Relaxed structures: ZrNCl on Mo0.75W0.25S2

In the stack, the two sheets are strained by up to about 3% to share a cell.

The stack (Cl26Mo12N26S32W4Zr26), relaxed in r2SCAN+rVV10:
126
Lattice="12.8508 0 0 -6.4254 11.1291 0 0 0 26.7219" pbc="T T F"
S 0.002 1.858 7.012
S 3.209 1.859 7.012
S 6.429 1.857 7.017
S 9.633 1.857 7.013
S -1.607 4.638 7.014
S 1.606 4.634 7.016
S 4.818 4.637 7.014
S 8.033 4.633 7.016
S -3.207 7.421 7.014
S -0.003 7.421 7.014
S 3.215 7.419 7.015
S 6.423 7.42 7.009
S -4.819 10.203 7.008
S -1.604 10.199 7.015
S 1.605 10.201 7.014
S 4.818 10.197 7.011
Mo 3.207 -0.001 8.555
Mo -1.609 2.789 8.558
W 1.605 2.783 8.558
Mo 4.819 2.789 8.561
W 8.032 2.782 8.561
Mo -3.206 5.563 8.56
Mo -0.006 5.562 8.561
Mo 3.218 5.559 8.561
Mo 6.422 5.561 8.558
W -1.605 8.348 8.559
W 4.821 8.344 8.554
Mo -4.818 8.354 8.552
Mo 1.607 8.352 8.56
Mo -6.421 11.126 8.552
Mo 0.006 11.126 8.561
Mo 3.206 11.124 8.557
S -0.002 1.854 10.098
S 3.204 1.859 10.102
S 6.428 1.857 10.108
S 9.633 1.852 10.104
S -1.608 4.637 10.109
S 1.604 4.632 10.107
S 4.822 4.638 10.108
S 8.035 4.635 10.105
S -3.208 7.428 10.101
S -0.003 7.423 10.107
S 3.22 7.418 10.102
S 6.428 7.424 10.095
S -4.821 10.205 10.093
S -1.608 10.202 10.103
S 1.608 10.198 10.107
S 4.82 10.193 10.093
Cl 7.723 0.458 13.458
Cl 4.27 1.309 13.461
Cl 0.812 2.17 13.464
Cl 10.197 3.027 13.461
Cl 6.732 3.88 13.457
Cl 3.274 4.735 13.459
Cl -0.183 5.592 13.456
Cl -3.647 6.443 13.462
Cl 5.74 7.303 13.469
Cl 2.283 8.165 13.462
Cl -1.171 9.011 13.46
Cl -4.631 9.867 13.473
Cl 4.758 10.733 13.471
Zr 2.288 0.741 15.277
Zr 11.679 1.596 15.277
Zr 8.217 2.452 15.275
Zr 4.758 3.309 15.275
Zr 1.299 4.166 15.276
Zr -2.162 5.021 15.275
Zr 7.23 5.876 15.277
Zr 3.771 6.734 15.277
Zr 0.311 7.59 15.274
Zr -3.15 8.445 15.277
Zr 6.241 9.301 15.279
Zr 2.781 10.158 15.277
Zr -0.679 11.014 15.275
N 0.311 0.171 15.745
N 9.7 1.027 15.745
N 6.241 1.882 15.745
N 2.782 2.739 15.744
N -0.678 3.595 15.744
N 8.712 4.45 15.745
N 5.252 5.305 15.745
N 1.793 6.164 15.744
N -1.667 7.018 15.744
N 7.724 7.873 15.745
N 4.263 8.731 15.746
N 0.804 9.587 15.744
N -2.654 10.443 15.744
N 2.288 0.741 17.466
N 11.678 1.597 17.466
N 8.218 2.453 17.466
N 4.759 3.309 17.466
N 1.299 4.165 17.466
N -2.162 5.021 17.466
N 7.229 5.877 17.466
N 3.77 6.733 17.466
N 0.31 7.59 17.466
N -3.15 8.446 17.466
N 6.241 9.301 17.466
N 2.781 10.157 17.466
N -0.678 11.014 17.466
Zr 0.311 0.171 17.935
Zr 9.7 1.026 17.935
Zr 6.241 1.882 17.935
Zr 2.782 2.738 17.934
Zr -0.678 3.595 17.935
Zr 8.712 4.451 17.935
Zr 5.252 5.306 17.935
Zr 1.792 6.163 17.935
Zr -1.667 7.018 17.934
Zr 7.724 7.875 17.936
Zr 4.264 8.731 17.936
Zr 0.803 9.588 17.934
Zr -2.655 10.443 17.934
Cl 7.722 0.455 19.75
Cl 4.265 1.312 19.749
Cl 10.194 3.023 19.748
Cl 6.735 3.881 19.75
Cl 3.275 4.735 19.749
Cl 5.748 7.304 19.749
Cl 2.287 8.161 19.75
Cl -1.172 9.015 19.749
Cl -4.633 9.872 19.749
Cl 0.805 2.168 19.751
Cl -0.184 5.592 19.751
Cl -3.644 6.448 19.75
Cl 4.759 10.726 19.751
